Relaxed structures: P3221 SiO2(10-10) on Pnma LaFeO3(110)

2 cells of SiO2(10-10) on 1 of LaFeO3(110), with [0001] along [001]; the film is strained by +2.8% and −1.7% in the plane and −0.4% along its normal. The learned potential PET-MAD placed the film on the substrate, for up to three pairs of terminations. DFT then relaxed up to 6 Å on each side of the interface, with the rest of the substrate held and the rest of the film rigid, and the same atoms of each slab alone.

The strained slab of P3221 SiO2(10-10) alone (60 O and 30 Si atoms), relaxed in r2SCAN+rVV10:
90
Lattice="5.5332 0 0 0 9.5853 0 0 0 34.56" pbc="T T F"
O 0.575 5.656 6.741
O 5.188 8.701 7.426
O 1.679 1.358 7.545
O 3.118 6.327 7.505
Si 1.684 5.486 7.782
O 2.372 3.903 8.017
Si 3.832 7.711 7.97
Si 1.037 9.403 8.048
O 2.472 8.662 8.063
Si 2.706 2.407 8.175
O 4.073 2.046 8.932
O 1.015 5.642 9.35
O 4.41 7.354 9.418
O 0.589 0.332 9.523
Si 4.98 1.283 10.146
Si 5.226 6.167 10.131
O 4.122 5.073 10.7
O 3.83 0.384 10.773
O 0.257 2.186 11.236
O 0.221 6.976 11.421
O 2.658 3.165 11.839
O 2.684 7.918 11.892
Si 3.351 4.632 12.07
Si 3.297 9.369 12.155
Si 1.463 2.205 12.399
Si 1.463 6.998 12.399
O 2.102 0.745 12.633
O 2.102 5.537 12.633
O 4.514 4.576 13.207
O 4.514 9.368 13.207
O 0.825 2.733 13.783
O 0.825 7.526 13.783
Si 5.157 3.65 14.36
Si 5.157 8.443 14.36
O 3.956 2.733 14.939
O 3.956 7.526 14.939
O 0.264 4.577 15.515
O 0.264 9.37 15.515
O 2.681 0.743 16.088
O 2.681 5.536 16.088
Si 3.318 2.205 16.322
Si 3.318 6.997 16.322
Si 1.463 4.602 16.602
Si 1.463 9.394 16.602
O 2.102 3.141 16.837
O 2.102 7.934 16.837
O 4.514 2.179 17.411
O 4.514 6.972 17.411
O 0.825 0.337 17.986
O 0.825 5.129 17.986
Si 5.157 1.254 18.564
Si 5.157 6.046 18.564
O 3.956 0.337 19.142
O 3.956 5.129 19.142
O 0.264 2.181 19.718
O 0.264 6.973 19.718
O 2.681 3.139 20.291
O 2.681 7.932 20.291
Si 3.318 4.601 20.525
Si 3.318 9.394 20.525
Si 1.463 2.205 20.806
Si 1.463 6.998 20.806
O 2.102 0.745 21.04
O 2.102 5.537 21.04
O 4.514 4.576 21.614
O 4.514 9.368 21.614
O 0.832 2.741 22.19
O 0.832 7.534 22.19
Si 5.161 3.653 22.766
Si 5.161 8.446 22.766
O 3.981 2.732 23.372
O 3.981 7.525 23.372
O 0.248 4.579 23.933
O 0.248 9.372 23.933
O 2.667 0.746 24.427
O 2.667 5.539 24.427
Si 3.3 2.197 24.727
Si 3.3 6.989 24.727
Si 1.472 4.615 24.992
Si 1.472 9.407 24.992
O 2.107 3.156 25.233
O 2.107 7.949 25.233
O 4.453 2.057 25.864
O 4.453 6.849 25.864
O 0.866 0.409 26.372
O 0.866 5.202 26.372
Si 4.948 0.892 26.869
Si 4.948 5.684 26.869
O 4.161 0.28 28
O 4.161 5.073 28

The interface (16 Fe, 16 La, 108 O and 30 Si atoms), relaxed in r2SCAN+rVV10:
170
Lattice="5.5332 0 0 0 9.5853 0 0 0 53.76" pbc="T T F"
O 0.411 5.012 7.279
O 3.779 2.692 7.428
La 2.684 4.854 7.383
O 3.648 6.922 7.481
Fe 5.276 6.367 8.334
Fe 2.76 1.721 8.542
O 1.377 0.604 8.944
La 5.369 3.13 9.408
La 2.789 8.087 9.359
O 2.19 3.289 9.468
O 4.27 5.21 9.51
O 1.572 6.026 9.482
O 5.236 7.93 9.486
O 4.043 0.959 9.707
Fe 0.058 0.035 10.458
Fe 2.694 4.833 10.596
O 1.525 8.719 11.388
O 0.394 1.682 11.54
La 0.035 6.523 11.544
O 3.94 3.666 11.657
O 3.139 6.413 11.718
La 2.799 1.53 11.835
O 1.192 4.404 11.759
O 4.295 8.959 11.924
Fe 0 3.223 12.771
Fe 2.767 8.016 12.771
O 1.206 7.066 13.573
O 2.353 0.07 13.838
La 2.731 4.914 13.767
O 4.328 2.062 13.871
O 1.561 2.781 13.933
O 5.12 4.773 13.965
La 5.498 9.514 14.037
O 3.972 7.362 14.231
Fe 2.767 1.62 15.033
Fe 0 6.412 15.033
O 1.561 5.463 15.834
La 0.035 3.31 16.028
O 3.972 0.459 16.132
O 0.413 8.052 16.1
O 1.206 1.177 16.194
O 3.18 3.17 16.227
La 2.802 7.911 16.299
O 4.328 5.759 16.492
Fe 0 0.017 17.294
Fe 2.767 4.809 17.294
O 1.206 3.86 18.096
La 2.731 1.707 18.289
O 2.353 6.449 18.361
O 4.328 8.441 18.393
O 5.12 1.567 18.488
O 1.561 9.16 18.456
La 5.498 6.308 18.56
O 3.972 4.156 18.753
Fe 5.529 3.206 19.532
Fe 2.753 8.03 19.543
O 1.479 2.255 20.461
O 3.119 0.045 20.642
La 5.529 0.123 20.607
O 0.415 4.879 20.553
O 3.934 6.88 20.714
O 1.181 7.568 20.673
La 2.811 4.707 20.779
O 4.296 2.633 20.952
Fe 0.012 6.41 21.735
Fe 2.825 1.637 21.864
O 2.465 3.32 22.834
La 2.72 8.135 22.821
O 1.344 0.721 22.854
O 4.248 0.872 22.895
O 4.452 5.089 22.858
O 1.527 5.868 22.899
O 5.258 7.99 22.942
La 0.095 3.023 22.976
Fe 5.509 0.015 24.027
Fe 2.831 4.917 23.972
O 3.353 6.867 24.518
La 5.519 6.29 24.844
O 1.158 8.435 25.14
O 1.225 4.058 25.185
O 4.751 0.952 25.522
O 3.894 4.683 25.615
O 2.301 1.839 26.224
Si 3.594 0.912 26.627
Si 1.57 3.249 26.568
Si 1.762 8.114 26.605
O 2.027 6.49 26.702
Si 3.233 5.386 26.922
O 3.073 8.964 26.877
O 0.2 3.099 27.41
O 2.509 4.122 27.608
O 4.423 6.19 27.683
O 0.54 8.261 27.682
O 4.05 1.303 28.135
Si 5.352 7.155 28.625
Si 5.217 2.259 28.679
O 0.924 1.4 29.267
O 0.928 6.194 29.288
O 4.589 3.213 29.826
O 4.509 7.93 29.753
O 2.166 4.152 30.442
O 2.172 8.947 30.417
Si 1.542 0.832 30.638
Si 1.542 5.616 30.656
Si 3.395 3.218 30.922
Si 3.395 8.011 30.922
O 2.756 1.757 31.156
O 2.756 6.55 31.156
O 0.344 0.796 31.73
O 0.344 5.588 31.73
O 4.033 3.746 32.306
O 4.033 8.538 32.306
Si 5.235 4.663 32.884
Si 5.235 9.455 32.884
O 0.903 3.746 33.462
O 0.903 8.539 33.462
O 4.594 0.797 34.038
O 4.594 5.59 34.038
O 2.178 1.756 34.611
O 2.178 6.549 34.611
Si 1.541 3.218 34.845
Si 1.541 8.01 34.845
Si 3.395 0.822 35.125
Si 3.395 5.615 35.125
O 2.756 4.154 35.36
O 2.756 8.946 35.36
O 0.344 3.192 35.934
O 0.344 7.985 35.934
O 4.033 1.349 36.509
O 4.033 6.142 36.509
Si 5.235 2.266 37.087
Si 5.235 7.059 37.087
O 0.903 1.349 37.665
O 0.903 6.142 37.665
O 4.594 3.194 38.241
O 4.594 7.986 38.241
O 2.178 4.152 38.815
O 2.178 8.945 38.815
Si 1.541 0.821 39.048
Si 1.541 5.614 39.048
Si 3.395 3.218 39.329
Si 3.395 8.011 39.329
O 2.756 1.757 39.563
O 2.756 6.55 39.563
O 0.344 0.796 40.137
O 0.344 5.588 40.137
O 4.027 3.754 40.714
O 4.027 8.547 40.714
Si 5.23 4.666 41.289
Si 5.23 9.459 41.289
O 0.877 3.745 41.895
O 0.877 8.538 41.895
O 4.61 0.799 42.456
O 4.61 5.592 42.456
O 2.191 1.759 42.95
O 2.191 6.552 42.95
Si 1.558 3.21 43.25
Si 1.558 8.002 43.25
Si 3.386 0.835 43.515
Si 3.386 5.628 43.515
O 2.751 4.169 43.756
O 2.751 8.961 43.756
O 0.406 3.07 44.388
O 0.406 7.862 44.388
O 3.992 1.422 44.895
O 3.992 6.214 44.895
Si 5.444 1.905 45.392
Si 5.444 6.697 45.392
O 0.697 1.293 46.523
O 0.697 6.086 46.523

The interface (16 Fe, 16 La, 108 O and 30 Si atoms), relaxed in r2SCAN+rVV10:
170
Lattice="5.5332 0 0 0 9.5853 0 0 0 53.76" pbc="T T F"
O 0.111 7.269 7.006
La 5.381 9.5 7.37
O 3.012 9.464 7.573
O 4.546 2.182 7.704
Fe 2.95 1.549 8.533
Fe 5.515 6.405 8.535
O 1.145 0.706 9.229
O 4.364 5.298 9.449
O 2.365 3.113 9.506
O 1.512 5.967 9.529
La 2.701 8.11 9.514
La 5.481 3.055 9.612
O 5.136 8.032 9.571
O 3.94 0.872 10.021
Fe 2.755 4.779 10.475
Fe 5.526 0.03 10.736
O 1.535 8.691 11.492
O 4.013 3.743 11.708
La 0 6.427 11.694
O 0.368 1.65 11.772
O 1.257 4.329 11.79
O 3.12 6.393 11.752
La 2.771 1.609 11.938
O 4.332 8.885 12.113
Fe 0 3.223 12.878
Fe 2.767 8.016 12.878
O 1.206 7.066 13.68
O 2.353 0.07 13.945
La 2.731 4.914 13.873
O 4.328 2.062 13.977
O 1.561 2.781 14.04
O 5.12 4.773 14.072
La 5.498 9.514 14.144
O 3.972 7.362 14.337
Fe 2.767 1.62 15.139
Fe 0 6.412 15.139
O 1.561 5.463 15.941
La 0.035 3.31 16.135
O 3.972 0.459 16.239
O 0.413 8.052 16.206
O 1.206 1.177 16.301
O 3.18 3.17 16.333
La 2.802 7.911 16.405
O 4.328 5.759 16.599
Fe 0 0.017 17.4
Fe 2.767 4.809 17.4
O 1.206 3.86 18.202
La 2.731 1.707 18.396
O 2.353 6.449 18.468
O 4.328 8.441 18.5
O 5.12 1.567 18.595
O 1.561 9.16 18.562
La 5.498 6.308 18.666
O 3.972 4.156 18.86
Fe 5.526 3.217 19.603
Fe 2.768 8.011 19.661
O 1.512 2.303 20.495
O 3.166 0.021 20.705
La 0.024 0.071 20.677
O 0.404 4.88 20.752
O 4.006 6.906 20.797
La 2.819 4.801 20.924
O 1.254 7.546 20.875
O 4.323 2.555 21.01
Fe 2.804 1.62 21.774
Fe 0.002 6.515 22.088
O 1.326 0.592 22.698
La 0.101 3.339 22.858
O 2.56 3.264 22.968
O 4.292 5.312 23.02
La 2.727 8.126 22.957
O 1.609 5.916 23.109
O 5.145 8.113 23.059
O 3.919 0.798 23.151
Fe 5.445 0.154 24.1
Fe 2.87 5.175 24.276
O 0.311 2.016 24.593
La 2.56 1.694 24.908
O 1.585 8.829 25.148
O 2.088 3.917 25.524
O 3.586 6.563 25.463
O 4.335 0.524 25.876
O 0.312 5.467 26.324
Si 4.641 6.498 26.693
Si 1.284 8.75 26.749
Si 1.027 4.099 26.752
Si 5.072 1.401 27.031
O 5.347 3.014 26.975
O 1.028 0.768 27.086
O 5.505 7.85 27.063
O 2.511 8.57 27.812
O 2.007 4.017 28.037
O 3.958 5.9 28.039
O 4.12 1.155 28.323
Si 3.025 0.101 28.911
Si 2.928 5.022 28.916
O 1.836 6.022 29.543
O 1.844 0.998 29.569
O 3.731 4.175 30.042
O 3.736 8.825 30.07
O 0.56 3.117 30.664
O 0.587 7.955 30.706
Si 1.215 1.653 30.9
Si 1.198 6.49 30.93
Si 4.885 4.077 31.191
Si 4.885 8.87 31.191
O 5.524 0.746 31.425
O 5.524 5.538 31.425
O 2.403 1.707 31.999
O 2.403 6.5 31.999
O 4.247 3.55 32.575
O 4.247 8.343 32.575
Si 3.046 2.633 33.152
Si 3.046 7.426 33.152
O 1.844 3.55 33.731
O 1.844 8.342 33.731
O 3.686 1.706 34.307
O 3.686 6.498 34.307
O 0.569 0.747 34.88
O 0.569 5.54 34.88
Si 1.206 4.078 35.114
Si 1.206 8.871 35.114
Si 4.885 1.681 35.394
Si 4.885 6.474 35.394
O 5.524 3.142 35.629
O 5.524 7.935 35.629
O 2.403 4.104 36.203
O 2.403 8.896 36.203
O 4.247 1.154 36.778
O 4.247 5.946 36.778
Si 3.046 0.237 37.356
Si 3.046 5.029 37.356
O 1.844 1.153 37.934
O 1.844 5.946 37.934
O 3.686 4.102 38.51
O 3.686 8.895 38.51
O 0.569 3.143 39.083
O 0.569 7.936 39.083
Si 1.206 1.682 39.317
Si 1.206 6.474 39.317
Si 4.885 4.077 39.598
Si 4.885 8.87 39.598
O 5.524 0.746 39.832
O 5.524 5.538 39.832
O 2.403 1.707 40.406
O 2.403 6.5 40.406
O 4.253 3.542 40.982
O 4.253 8.334 40.982
Si 3.05 2.63 41.558
Si 3.05 7.422 41.558
O 1.87 3.551 42.163
O 1.87 8.343 42.163
O 3.67 1.704 42.725
O 3.67 6.496 42.725
O 0.556 0.744 43.219
O 0.556 5.537 43.219
Si 1.189 4.086 43.519
Si 1.189 8.879 43.519
Si 4.894 1.668 43.784
Si 4.894 6.461 43.784
O 5.529 3.127 44.025
O 5.529 7.92 44.025
O 2.341 4.226 44.656
O 2.341 9.019 44.656
O 4.288 1.081 45.164
O 4.288 5.874 45.164
Si 2.837 0.598 45.661
Si 2.837 5.391 45.661
O 2.05 1.21 46.792
O 2.05 6.002 46.792
